Relaxed crystal structures

Sr2HgCd (P4/mmm), relaxed in r2SCAN:
{"group": "P4/mmm", "cell": {"a": 4.002, "c": 8.009}, "sites": [["Hg", "1a", 0, 0, 0], ["Cd", "1b", 0, 0, 0.5], ["Sr", "2h", 0.5, 0.5, 0.2438]]}

Sr3Hg2Tl (P4/mmm), relaxed in r2SCAN:
{"group": "P4/mmm", "cell": {"a": 4.007, "c": 11.961}, "sites": [["Tl", "1a", 0, 0, 0], ["Hg", "2g", 0, 0, 0.3333], ["Sr", "2h", 0.5, 0.5, 0.1716], ["Sr", "1d", 0.5, 0.5, 0.5]]}

Sr4Hg3Tl (P4/mmm), relaxed in r2SCAN:
{"group": "P4/mmm", "cell": {"a": 3.988, "c": 16.018}, "sites": [["Tl", "1a", 0, 0, 0], ["Hg", "2g", 0, 0, 0.2526], ["Hg", "1b", 0, 0, 0.5], ["Sr", "2h", 0.5, 0.5, 0.1304], ["Sr", "2h", 0.5, 0.5, 0.3765]]}

Sr7Hg4Cd3 (P4/mmm), relaxed in r2SCAN:
{"group": "P4/mmm", "cell": {"a": 3.998, "c": 28.062}, "sites": [["Cd", "1a", 0, 0, 0], ["Cd", "2g", 0, 0, 0.2865], ["Hg", "2g", 0, 0, 0.1432], ["Hg", "2g", 0, 0, 0.4289], ["Sr", "2h", 0.5, 0.5, 0.0735], ["Sr", "2h", 0.5, 0.5, 0.213], ["Sr", "2h", 0.5, 0.5, 0.3599], ["Sr", "1d", 0.5, 0.5, 0.5]]}
